Relaxed structures: P-3m1 Sb2Te(0001) on Pnma TiSi(001)

3 cells of Sb2Te(0001) on 2 of TiSi(001), with [01-10] along [010]; the film is strained by +0.4% and −3.0% in the plane and +2.2% along its normal. The learned potential PET-MAD placed the film on the substrate, for up to three pairs of terminations. DFT then relaxed up to 6 Å on each side of the interface, with the rest of the substrate held and the rest of the film rigid, and the same atoms of each slab alone.

The interface (18 Sb, 20 Si, 9 Te and 20 Ti atoms), relaxed in r2SCAN+rVV10:
67
Lattice="-7.2539 0 0 -3.6269 -6.4998 0 0 0 43.2" pbc="T T F"
Si -8.162 -6.284 7.36
Si -4.535 -6.284 7.36
Ti -6.35 -4.592 7.459
Ti -2.723 -4.592 7.459
Si -8.163 -2.946 8.285
Si -4.536 -2.946 8.285
Ti -6.349 -1.117 8.52
Ti -2.722 -1.117 8.52
Ti -8.162 -5.337 9.808
Ti -4.535 -5.337 9.808
Si -6.348 -3.519 9.843
Si -2.721 -3.519 9.843
Si -6.348 -0.286 10.919
Si -2.721 -0.286 10.919
Ti -8.161 -2.097 10.968
Ti -4.534 -2.097 10.968
Si -8.161 -6.214 12.339
Si -4.534 -6.214 12.339
Ti -6.347 -4.393 12.256
Ti -2.72 -4.393 12.256
Si -8.161 -2.964 13.389
Si -4.534 -2.964 13.389
Ti -6.345 -1.145 13.464
Ti -2.72 -1.14 13.484
Ti -4.548 -5.35 14.758
Ti -8.15 -5.346 14.758
Si -6.348 -3.527 14.833
Si -2.722 -3.542 14.853
Ti -8.162 -2.069 15.908
Ti -4.54 -2.089 15.935
Si -6.338 -0.252 15.857
Si -2.73 -0.267 15.92
Ti -6.339 -4.364 17.24
Ti -2.705 -4.347 17.285
Si -8.167 -6.195 17.403
Si -4.515 -6.22 17.369
Si -8.108 -2.93 18.334
Ti -6.342 -1.228 18.308
Si -4.579 -2.995 18.395
Ti -2.74 -1.207 18.453
Sb -5.887 -5.416 20.051
Sb -2.507 -3.93 20.253
Sb -6.225 -1.631 20.986
Sb -3.419 -1.484 21.542
Sb -7.428 -3.988 22.086
Sb -3.886 -5.921 22.198
Sb -1.374 -1.662 24.413
Sb -8.671 -6.018 24.462
Sb -5.032 -3.846 24.456
Sb -6.201 -6.019 26.006
Sb -2.574 -3.852 26.006
Sb -6.201 -1.685 26.006
Te -3.828 -6.018 28.646
Te -7.455 -3.852 28.646
Te -3.828 -1.685 28.646
Sb -8.646 -6.017 30.364
Sb -5.02 -3.85 30.364
Sb -1.393 -1.684 30.364
Te -6.185 -6.017 32.312
Te -2.558 -3.85 32.312
Te -6.185 -1.684 32.312
Sb -3.726 -6.018 34.301
Sb -7.353 -3.851 34.301
Sb -3.726 -1.685 34.301
Te -8.538 -6.017 36.002
Te -4.911 -3.851 36.002
Te -1.284 -1.684 36.002

The strained slab of P-3m1 Sb2Te(0001) alone (18 Sb and 9 Te atoms), relaxed in r2SCAN+rVV10:
27
Lattice="-7.2539 0 0 -3.6269 -6.4998 0 0 0 28.8" pbc="T T F"
Sb -6.279 -5.985 6.694
Sb -2.652 -3.817 6.695
Sb -6.279 -1.649 6.694
Sb -3.834 -5.981 8.234
Sb -7.461 -3.814 8.232
Sb -3.833 -1.651 8.234
Sb -8.632 -5.985 10.572
Sb -5.005 -3.819 10.573
Sb -1.377 -1.652 10.572
Sb -6.185 -5.984 12.11
Sb -2.558 -3.817 12.11
Sb -6.185 -1.65 12.11
Te -3.813 -5.983 14.75
Te -7.44 -3.817 14.75
Te -3.813 -1.65 14.75
Sb -8.631 -5.982 16.468
Sb -5.004 -3.815 16.468
Sb -1.377 -1.649 16.468
Te -6.169 -5.982 18.416
Te -2.542 -3.815 18.416
Te -6.169 -1.649 18.416
Sb -3.71 -5.983 20.405
Sb -7.337 -3.816 20.405
Sb -3.71 -1.649 20.405
Te -8.523 -5.982 22.106
Te -4.896 -3.815 22.106
Te -1.269 -1.649 22.106

The interface (18 Sb, 20 Si, 9 Te and 20 Ti atoms), relaxed in r2SCAN+rVV10:
67
Lattice="-7.2539 0 0 -3.6269 -6.4998 0 0 0 43.2" pbc="T T F"
Si -8.162 -6.284 7.208
Si -4.535 -6.284 7.208
Ti -6.35 -4.592 7.306
Ti -2.723 -4.592 7.306
Si -8.163 -2.946 8.132
Si -4.536 -2.946 8.132
Ti -6.349 -1.117 8.367
Ti -2.722 -1.117 8.367
Ti -8.162 -5.337 9.655
Ti -4.535 -5.337 9.655
Si -6.348 -3.519 9.69
Si -2.721 -3.519 9.69
Ti -8.161 -2.097 10.815
Ti -4.534 -2.097 10.815
Si -6.348 -0.286 10.766
Si -2.721 -0.286 10.766
Ti -6.347 -4.393 12.103
Ti -2.72 -4.393 12.103
Si -8.161 -6.214 12.186
Si -4.534 -6.214 12.186
Si -8.161 -2.964 13.236
Si -4.534 -2.964 13.236
Ti -6.346 -1.141 13.318
Ti -2.72 -1.137 13.336
Ti -8.153 -5.344 14.615
Ti -4.543 -5.346 14.618
Si -6.349 -3.522 14.674
Si -2.722 -3.535 14.688
Si -6.347 -0.249 15.73
Ti -8.168 -2.06 15.754
Ti -4.534 -2.066 15.757
Si -2.722 -0.253 15.78
Ti -6.345 -4.359 17.072
Ti -2.715 -4.358 17.096
Si -8.167 -6.204 17.279
Si -4.523 -6.209 17.282
Si -8.122 -2.972 18.162
Si -4.569 -2.992 18.177
Ti -6.339 -1.286 18.161
Ti -2.723 -1.224 18.293
Te -2.655 -3.575 20.137
Te -6.394 -5.787 20.444
Te -6.396 -1.272 20.868
Sb -4.07 -5.52 22.238
Sb -7.751 -3.46 22.369
Sb -3.904 -1.262 22.431
Te -8.72 -5.728 24.271
Te -5.107 -3.461 24.343
Te -1.401 -1.333 24.35
Sb -6.223 -5.663 26.311
Sb -2.596 -3.497 26.311
Sb -6.223 -1.33 26.311
Te -3.79 -5.66 28.03
Te -7.417 -3.493 28.03
Te -3.79 -1.327 28.03
Sb -8.671 -5.661 30.671
Sb -5.044 -3.494 30.671
Sb -1.417 -1.327 30.671
Sb -6.224 -5.657 32.208
Sb -2.597 -3.491 32.208
Sb -6.224 -1.324 32.208
Sb -3.766 -5.659 34.549
Sb -7.393 -3.493 34.549
Sb -3.766 -1.326 34.549
Sb -8.575 -5.66 36.089
Sb -4.948 -3.493 36.089
Sb -1.321 -1.327 36.089

The strained slab of P-3m1 Sb2Te(0001) alone (18 Sb and 9 Te atoms), relaxed in r2SCAN+rVV10:
27
Lattice="-7.2539 0 0 -3.6269 -6.4998 0 0 0 28.8" pbc="T T F"
Te -6.361 -5.587 6.68
Te -2.734 -3.42 6.68
Te -6.361 -1.254 6.68
Sb -3.923 -5.58 8.371
Sb -7.55 -3.414 8.371
Sb -3.923 -1.247 8.371
Te -8.716 -5.585 10.361
Te -5.089 -3.418 10.36
Te -1.463 -1.252 10.361
Sb -6.25 -5.587 12.331
Sb -2.623 -3.42 12.331
Sb -6.25 -1.253 12.331
Te -3.818 -5.583 14.05
Te -7.445 -3.417 14.05
Te -3.818 -1.25 14.05
Sb -8.699 -5.584 16.691
Sb -5.072 -3.417 16.691
Sb -1.445 -1.25 16.691
Sb -6.252 -5.58 18.228
Sb -2.625 -3.414 18.228
Sb -6.252 -1.247 18.228
Sb -3.794 -5.582 20.569
Sb -7.421 -3.416 20.569
Sb -3.794 -1.249 20.569
Sb -8.603 -5.583 22.109
Sb -4.976 -3.417 22.109
Sb -1.349 -1.25 22.109
